Relaxed structures from a DFT study of Mo(CH3C(CH2)(CH3)N)((CH3)3CN) adsorbed on Si-terminated tetragonal MoSi2(112)

They can include metastable forms and reference structures, such as a clean host or a free molecule. Learned potentials proposed many of the starting structures, and made any amorphous part.

A slab (C8H17Mo33N2Si80), relaxed in rev-vdW-DF2 with the first 64 atoms held:
140
Lattice="12.8556 0 0 -0.0108 12.8556 0 0 0 27.5" pbc="T T F"
Si 0.033 0.033 6
Si 6.461 0.033 6
Si 3.244 3.247 6
Si 9.672 3.247 6
Si 0.028 6.461 6
Si 6.456 6.461 6
Si 3.239 9.675 6
Si 9.667 9.675 6
Si 4.03 0.817 6.673
Si 10.458 0.817 6.673
Si 0.814 4.031 6.673
Si 7.242 4.031 6.673
Si 4.025 7.245 6.673
Si 10.453 7.245 6.673
Si 0.808 10.459 6.673
Si 7.236 10.459 6.673
Mo 1.63 1.631 7.321
Mo 8.058 1.631 7.321
Mo 4.841 4.845 7.321
Mo 11.269 4.845 7.321
Mo 1.624 8.059 7.321
Mo 8.052 8.059 7.321
Mo 4.836 11.273 7.321
Mo 11.263 11.273 7.321
Si 5.657 2.445 7.968
Si 12.085 2.445 7.968
Si 2.44 5.659 7.968
Si 8.868 5.659 7.968
Si 5.652 8.873 7.968
Si 12.079 8.873 7.968
Si 2.435 12.087 7.968
Si 8.863 12.087 7.968
Si 0.015 0.015 8.641
Si 6.443 0.015 8.641
Si 3.226 3.229 8.641
Si 9.654 3.229 8.641
Si 0.01 6.443 8.641
Si 6.438 6.443 8.641
Si 3.221 9.657 8.641
Si 9.649 9.657 8.641
Mo 4.042 0.829 9.289
Mo 10.47 0.829 9.289
Mo 0.826 4.043 9.289
Mo 7.253 4.043 9.289
Mo 4.037 7.257 9.289
Mo 10.465 7.257 9.289
Mo 0.82 10.471 9.289
Mo 7.248 10.471 9.289
Si 1.642 1.643 9.937
Si 8.069 1.643 9.937
Si 4.853 4.857 9.937
Si 11.281 4.857 9.937
Si 1.636 8.071 9.937
Si 8.064 8.071 9.937
Si 4.847 11.285 9.937
Si 11.275 11.285 9.937
Si 5.639 2.427 10.609
Si 12.066 2.427 10.609
Si 2.422 5.641 10.609
Si 8.85 5.641 10.609
Si 5.633 8.855 10.609
Si 12.061 8.855 10.609
Si 2.417 12.069 10.609
Si 8.845 12.069 10.609
Mo 3.23 9.658 11.243
Mo 0.028 0.009 11.269
Mo 6.456 0.023 11.259
Mo 3.235 3.242 11.278
Mo 9.656 3.242 11.26
Mo 0.025 6.445 11.309
Mo 6.434 6.45 11.263
Mo 9.651 9.668 11.256
Si 10.453 0.803 11.848
Si 4.033 0.822 11.853
Si 7.235 4.03 11.853
Si 0.806 4.057 11.903
Si 4.031 7.234 11.88
Si 10.441 7.245 11.868
Si 0.816 10.46 11.855
Si 7.248 10.462 11.853
Si 1.628 8.057 12.556
Si 1.642 1.601 12.671
Si 8.068 1.638 12.722
Si 11.24 4.793 12.739
Si 4.838 4.868 12.731
Si 8.046 8.06 12.702
Si 4.863 11.285 12.689
Si 11.27 11.278 12.74
Mo 12.053 2.386 13.136
Mo 5.619 2.397 13.176
Mo 8.814 5.628 13.154
Mo 5.626 8.845 13.164
Mo 12.07 8.862 13.164
Mo 2.41 12.048 13.167
Mo 8.827 12.041 13.183
Mo 2.401 5.635 13.274
Si 3.243 9.703 13.81
Si 0.031 0.019 13.869
Si 6.479 0.018 13.859
Si 3.333 3.246 13.867
Si 9.66 3.232 13.871
Si 6.438 6.439 13.862
Si 12.564 6.524 13.88
Si 9.674 9.678 13.852
Si 4.102 0.613 14.336
Si 10.41 0.788 14.329
Si 7.184 3.991 14.341
Si 1.059 3.459 14.42
Si 4.015 7.345 14.428
Si 10.228 7.315 14.377
Si 7.157 10.425 14.355
Si 0.71 10.465 14.488
N 1.027 6.096 14.978
Mo 1.621 8.127 15.07
N 1.128 9.762 16.06
C 0.782 3.937 16.242
C 0.94 5.462 16.36
H 12.622 3.611 16.513
H 3.103 5.333 16.608
H 11.649 5.787 16.589
H 1.445 12.378 16.731
H 1.494 3.402 16.891
H 12.016 11.304 17.045
C 2.236 5.798 17.1
C 12.588 6.063 17.094
H 2.424 6.891 17.136
H 12.642 7.165 17.13
H 2.92 11.476 17.143
C 1.08 10.334 17.415
C 1.874 11.649 17.435
H 11.881 9.667 17.737
C 12.463 10.601 17.767
H 2.175 5.446 18.141
H 12.549 5.682 18.125
H 2.738 9.125 18.142
C 1.696 9.353 18.418
H 1.855 12.088 18.445
H 1.124 8.415 18.46
H 12.38 11.037 18.775
H 1.698 9.79 19.427

A slab (C8H17Mo33N2Si80), relaxed in rev-vdW-DF2 with the first 64 atoms held:
140
Lattice="12.8556 0 0 -0.0108 12.8556 0 0 0 27.5" pbc="T T F"
Si 0.033 0.033 6
Si 6.461 0.033 6
Si 3.244 3.247 6
Si 9.672 3.247 6
Si 0.028 6.461 6
Si 6.456 6.461 6
Si 3.239 9.675 6
Si 9.667 9.675 6
Si 4.03 0.817 6.673
Si 10.458 0.817 6.673
Si 0.814 4.031 6.673
Si 7.242 4.031 6.673
Si 4.025 7.245 6.673
Si 10.453 7.245 6.673
Si 0.808 10.459 6.673
Si 7.236 10.459 6.673
Mo 1.63 1.631 7.321
Mo 8.058 1.631 7.321
Mo 4.841 4.845 7.321
Mo 11.269 4.845 7.321
Mo 1.624 8.059 7.321
Mo 8.052 8.059 7.321
Mo 4.836 11.273 7.321
Mo 11.263 11.273 7.321
Si 5.657 2.445 7.968
Si 12.085 2.445 7.968
Si 2.44 5.659 7.968
Si 8.868 5.659 7.968
Si 5.652 8.873 7.968
Si 12.079 8.873 7.968
Si 2.435 12.087 7.968
Si 8.863 12.087 7.968
Si 0.015 0.015 8.641
Si 6.443 0.015 8.641
Si 3.226 3.229 8.641
Si 9.654 3.229 8.641
Si 0.01 6.443 8.641
Si 6.438 6.443 8.641
Si 3.221 9.657 8.641
Si 9.649 9.657 8.641
Mo 4.042 0.829 9.289
Mo 10.47 0.829 9.289
Mo 0.826 4.043 9.289
Mo 7.253 4.043 9.289
Mo 4.037 7.257 9.289
Mo 10.465 7.257 9.289
Mo 0.82 10.471 9.289
Mo 7.248 10.471 9.289
Si 1.642 1.643 9.937
Si 8.069 1.643 9.937
Si 4.853 4.857 9.937
Si 11.281 4.857 9.937
Si 1.636 8.071 9.937
Si 8.064 8.071 9.937
Si 4.847 11.285 9.937
Si 11.275 11.285 9.937
Si 5.639 2.427 10.609
Si 12.066 2.427 10.609
Si 2.422 5.641 10.609
Si 8.85 5.641 10.609
Si 5.633 8.855 10.609
Si 12.061 8.855 10.609
Si 2.417 12.069 10.609
Si 8.845 12.069 10.609
Mo 9.662 9.666 11.24
Mo 0.023 0.023 11.257
Mo 6.453 0.014 11.276
Mo 3.234 3.227 11.255
Mo 9.666 3.235 11.257
Mo 0.003 6.451 11.277
Mo 6.449 6.452 11.259
Mo 3.223 9.663 11.261
Si 4.024 0.814 11.846
Si 0.806 4.027 11.848
Si 10.445 7.252 11.841
Si 0.807 10.46 11.845
Si 10.448 0.828 11.85
Si 7.235 4.028 11.855
Si 4.03 7.237 11.864
Si 7.238 10.454 11.87
Si 8.06 8.067 12.601
Si 1.638 1.625 12.732
Si 1.644 8.043 12.736
Si 4.847 11.247 12.733
Si 11.297 11.285 12.701
Si 8.072 1.633 12.76
Si 4.827 4.842 12.751
Si 11.26 4.844 12.752
Mo 5.646 8.823 13.134
Mo 5.612 2.402 13.165
Mo 12.041 2.409 13.185
Mo 2.411 5.623 13.166
Mo 8.828 5.646 13.169
Mo 12.043 8.846 13.165
Mo 2.4 12.031 13.178
Mo 8.834 12.037 13.182
Si 9.722 9.677 13.815
Si 3.256 3.215 13.861
Si 9.675 3.232 13.861
Si 0.045 6.434 13.873
Si 6.441 6.425 13.861
Si 3.293 9.604 13.854
Si 6.458 12.845 13.87
Si 0.058 12.852 13.862
Si 10.551 0.599 14.325
Si 4.07 0.668 14.318
Si 0.858 3.915 14.313
Si 7.254 3.891 14.338
Si 0.88 10.262 14.317
Si 10.527 7.103 14.405
Si 7.334 10.294 14.421
Si 4.078 7.113 14.486
Mo 7.877 7.968 15.335
N 9.691 7.365 15.953
H 4.731 9.786 16.277
H 11.227 5.175 16.45
C 4.24 7.002 16.395
N 6.577 7.817 16.511
H 4.447 5.931 16.578
H 12.295 7.484 16.727
H 3.244 7.204 16.83
H 9.575 4.885 17.059
C 10.508 5.438 17.244
C 5.287 7.863 17.161
C 10.237 6.953 17.27
C 4.836 9.33 17.271
C 11.548 7.724 17.5
H 11.367 8.809 17.471
H 3.867 9.385 17.79
H 5.577 9.911 17.84
H 10.929 5.11 18.207
H 8.316 6.712 18.262
C 9.249 7.275 18.391
H 9.005 8.348 18.401
H 5.824 6.239 18.521
H 11.971 7.461 18.481
C 5.459 7.275 18.577
H 4.492 7.279 19.101
H 6.177 7.872 19.159
H 9.691 7.006 19.362

A slab (C8H17Mo33N2Si80), relaxed in rev-vdW-DF2 with the first 64 atoms held:
140
Lattice="12.8556 0 0 -0.0108 12.8556 0 0 0 27.5" pbc="T T F"
Si 0.033 0.033 6
Si 6.461 0.033 6
Si 3.244 3.247 6
Si 9.672 3.247 6
Si 0.028 6.461 6
Si 6.456 6.461 6
Si 3.239 9.675 6
Si 9.667 9.675 6
Si 4.03 0.817 6.673
Si 10.458 0.817 6.673
Si 0.814 4.031 6.673
Si 7.242 4.031 6.673
Si 4.025 7.245 6.673
Si 10.453 7.245 6.673
Si 0.808 10.459 6.673
Si 7.236 10.459 6.673
Mo 1.63 1.631 7.321
Mo 8.058 1.631 7.321
Mo 4.841 4.845 7.321
Mo 11.269 4.845 7.321
Mo 1.624 8.059 7.321
Mo 8.052 8.059 7.321
Mo 4.836 11.273 7.321
Mo 11.263 11.273 7.321
Si 5.657 2.445 7.968
Si 12.085 2.445 7.968
Si 2.44 5.659 7.968
Si 8.868 5.659 7.968
Si 5.652 8.873 7.968
Si 12.079 8.873 7.968
Si 2.435 12.087 7.968
Si 8.863 12.087 7.968
Si 0.015 0.015 8.641
Si 6.443 0.015 8.641
Si 3.226 3.229 8.641
Si 9.654 3.229 8.641
Si 0.01 6.443 8.641
Si 6.438 6.443 8.641
Si 3.221 9.657 8.641
Si 9.649 9.657 8.641
Mo 4.042 0.829 9.289
Mo 10.47 0.829 9.289
Mo 0.826 4.043 9.289
Mo 7.253 4.043 9.289
Mo 4.037 7.257 9.289
Mo 10.465 7.257 9.289
Mo 0.82 10.471 9.289
Mo 7.248 10.471 9.289
Si 1.642 1.643 9.937
Si 8.069 1.643 9.937
Si 4.853 4.857 9.937
Si 11.281 4.857 9.937
Si 1.636 8.071 9.937
Si 8.064 8.071 9.937
Si 4.847 11.285 9.937
Si 11.275 11.285 9.937
Si 5.639 2.427 10.609
Si 12.066 2.427 10.609
Si 2.422 5.641 10.609
Si 8.85 5.641 10.609
Si 5.633 8.855 10.609
Si 12.061 8.855 10.609
Si 2.417 12.069 10.609
Si 8.845 12.069 10.609
Mo 0.023 6.453 11.239
Mo 0.027 0.021 11.258
Mo 6.451 0.013 11.254
Mo 3.22 3.237 11.274
Mo 9.666 3.238 11.258
Mo 6.439 6.449 11.262
Mo 3.229 9.664 11.258
Mo 9.658 9.656 11.276
Si 4.023 0.812 11.848
Si 0.807 4.038 11.845
Si 4.023 7.246 11.846
Si 7.23 10.456 11.846
Si 10.452 0.815 11.855
Si 7.247 4.023 11.864
Si 10.454 7.24 11.868
Si 0.798 10.469 11.85
Si 11.278 4.854 12.597
Si 1.623 1.63 12.75
Si 8.044 1.627 12.749
Si 4.863 4.829 12.735
Si 8.064 8.033 12.732
Si 1.658 8.069 12.702
Si 4.844 11.267 12.733
Si 11.278 11.275 12.76
Mo 8.862 5.609 13.132
Mo 5.628 2.409 13.165
Mo 12.046 2.433 13.172
Mo 2.404 5.631 13.168
Mo 5.616 8.817 13.179
Mo 12.049 8.824 13.18
Mo 8.818 12.045 13.166
Mo 2.391 12.051 13.185
Si 0.08 6.463 13.812
Si 0.039 0.017 13.863
Si 6.471 0.001 13.861
Si 3.266 3.22 13.866
Si 9.662 3.212 13.857
Si 6.514 6.388 13.858
Si 3.278 9.637 13.862
Si 9.674 9.631 13.87
Si 4.071 0.704 14.314
Si 10.48 0.67 14.336
Si 4.109 7.033 14.317
Si 0.908 10.232 14.324
Si 7.274 10.311 14.317
Si 0.899 3.876 14.42
Si 10.544 7.084 14.417
Si 7.309 3.88 14.488
Mo 11.099 4.761 15.319
N 0.064 4.176 15.953
H 7.941 6.533 16.32
C 7.475 3.754 16.396
N 9.811 4.58 16.507
H 7.679 2.68 16.567
H 2.404 2.908 16.743
H 6.481 3.954 16.837
H 0.234 1.661 16.968
H 2.479 4.666 17.068
C 8.528 4.605 17.168
C 0.491 3.797 17.326
C 8.068 6.066 17.307
C 2.022 3.716 17.389
H 11.639 2.475 17.615
C 12.736 2.43 17.674
H 7.108 6.107 17.844
H 8.814 6.646 17.869
H 0.43 5.849 18.054
C 0.002 4.868 18.312
H 11.762 4.948 18.285
H 2.345 3.503 18.419
H 9.105 2.963 18.488
C 8.723 3.991 18.57
H 0.169 2.13 18.693
H 7.763 3.967 19.106
H 9.438 4.587 19.157
H 0.311 4.608 19.336

A slab (C8H17Mo33N2Si80), relaxed in rev-vdW-DF2 with the first 64 atoms held:
140
Lattice="12.8556 0 0 -0.0108 12.8556 0 0 0 27.5" pbc="T T F"
Si 0.033 0.033 6
Si 6.461 0.033 6
Si 3.244 3.247 6
Si 9.672 3.247 6
Si 0.028 6.461 6
Si 6.456 6.461 6
Si 3.239 9.675 6
Si 9.667 9.675 6
Si 4.03 0.817 6.673
Si 10.458 0.817 6.673
Si 0.814 4.031 6.673
Si 7.242 4.031 6.673
Si 4.025 7.245 6.673
Si 10.453 7.245 6.673
Si 0.808 10.459 6.673
Si 7.236 10.459 6.673
Mo 1.63 1.631 7.321
Mo 8.058 1.631 7.321
Mo 4.841 4.845 7.321
Mo 11.269 4.845 7.321
Mo 1.624 8.059 7.321
Mo 8.052 8.059 7.321
Mo 4.836 11.273 7.321
Mo 11.263 11.273 7.321
Si 5.657 2.445 7.968
Si 12.085 2.445 7.968
Si 2.44 5.659 7.968
Si 8.868 5.659 7.968
Si 5.652 8.873 7.968
Si 12.079 8.873 7.968
Si 2.435 12.087 7.968
Si 8.863 12.087 7.968
Si 0.015 0.015 8.641
Si 6.443 0.015 8.641
Si 3.226 3.229 8.641
Si 9.654 3.229 8.641
Si 0.01 6.443 8.641
Si 6.438 6.443 8.641
Si 3.221 9.657 8.641
Si 9.649 9.657 8.641
Mo 4.042 0.829 9.289
Mo 10.47 0.829 9.289
Mo 0.826 4.043 9.289
Mo 7.253 4.043 9.289
Mo 4.037 7.257 9.289
Mo 10.465 7.257 9.289
Mo 0.82 10.471 9.289
Mo 7.248 10.471 9.289
Si 1.642 1.643 9.937
Si 8.069 1.643 9.937
Si 4.853 4.857 9.937
Si 11.281 4.857 9.937
Si 1.636 8.071 9.937
Si 8.064 8.071 9.937
Si 4.847 11.285 9.937
Si 11.275 11.285 9.937
Si 5.639 2.427 10.609
Si 12.066 2.427 10.609
Si 2.422 5.641 10.609
Si 8.85 5.641 10.609
Si 5.633 8.855 10.609
Si 12.061 8.855 10.609
Si 2.417 12.069 10.609
Si 8.845 12.069 10.609
Mo 9.657 9.66 11.244
Mo 0.028 0.016 11.273
Mo 6.446 0.027 11.259
Mo 3.234 3.242 11.264
Mo 9.667 3.236 11.26
Mo 6.437 6.449 11.275
Mo 0.031 6.455 11.294
Mo 3.222 9.66 11.272
Si 7.238 10.463 11.847
Si 4.024 0.819 11.857
Si 10.457 0.804 11.856
Si 0.822 4.034 11.862
Si 7.237 4.038 11.856
Si 4.021 7.25 11.851
Si 10.457 7.245 11.891
Si 0.802 10.469 11.866
Si 1.632 8.044 12.529
Si 1.634 1.613 12.739
Si 8.072 1.629 12.701
Si 4.859 4.841 12.733
Si 11.246 4.817 12.707
Si 8.054 8.052 12.693
Si 4.841 11.274 12.73
Si 11.258 11.272 12.735
Mo 5.619 2.405 13.185
Mo 12.035 2.393 13.161
Mo 8.857 5.625 13.197
Mo 5.643 8.849 13.165
Mo 12.049 8.852 13.211
Mo 8.811 12.045 13.165
Mo 2.398 12.059 13.205
Mo 2.413 5.622 13.269
Si 6.465 0.018 13.85
Si 3.251 3.202 13.836
Si 9.624 9.642 13.781
Si 12.84 0.001 13.87
Si 9.702 3.215 13.862
Si 6.569 6.414 13.871
Si 12.779 6.399 13.883
Si 3.225 9.582 13.903
Si 0.857 3.791 14.332
Si 7.357 3.816 14.329
Si 4.321 7.03 14.297
Si 4.078 0.639 14.36
Si 10.422 0.727 14.363
Si 0.832 10.395 14.403
Si 7.148 10.443 14.351
Si 10.353 7.364 14.548
Mo 1.524 7.97 14.939
N 12.698 9.227 15.308
N 3.061 6.56 15.385
H 10.345 10.588 15.907
H 4.164 4.156 16.209
C 10.881 7.82 16.37
C 11.818 9.067 16.513
H 5.324 5.452 16.589
H 1.721 4.473 16.724
C 11.016 10.349 16.746
C 3.228 6.047 16.779
H 11.383 6.92 16.769
C 4.354 5.014 16.871
H 11.696 11.205 16.878
H 9.983 7.976 16.99
H 1.055 6.073 17.096
C 1.922 5.413 17.263
H 4.531 7.721 17.299
C 3.591 7.265 17.649
H 0.507 7.968 17.609
H 2.807 8.04 17.603
H 10.396 10.25 17.65
C 12.742 8.87 17.727
H 4.436 4.637 17.902
H 0.549 9.741 17.854
H 1.978 5.185 18.339
H 12.154 8.742 18.648
H 3.715 6.97 18.702
